Relaxed structures from a DFT study of the gas-phase oxidative addition RhCl(CO) + SiH4 → RhH(SiH3)Cl(CO)

They can include metastable forms and fragments. Learned potentials proposed many of the starting structures.

A free molecule (1 C, 1 Cl, 4 H, 1 O, 1 Rh and 1 Si atoms, singlet), relaxed in ωB97X-D3(BJ):
9
pbc="F F F"
Rh 0.384 -1.106 -0.467
C 1.62 -0.706 0.87
O 2.371 -0.423 1.678
Cl -1.17 -1.66 -1.987
H 1.088 -0.017 -1.231
Si -0.863 0.698 0.165
H -1.995 0.145 0.954
H -1.354 1.449 -1.012
H -0.081 1.62 1.03

An intermediate (1 C, 1 Cl, 4 H, 1 O, 1 Rh and 1 Si atoms, triplet), relaxed in ωB97X-D3(BJ):
9
pbc="F F F"
Rh 0.253 -0.178 1.156
C -1.579 0.314 1.601
O -2.655 0.606 1.821
Cl 2.454 -0.841 1.381
Si 0.329 0.017 -1.235
H -0.79 0.423 -2.114
H 1.561 -0.272 -1.991
H -0.131 -1.224 -0.417
H 0.561 1.155 -0.201
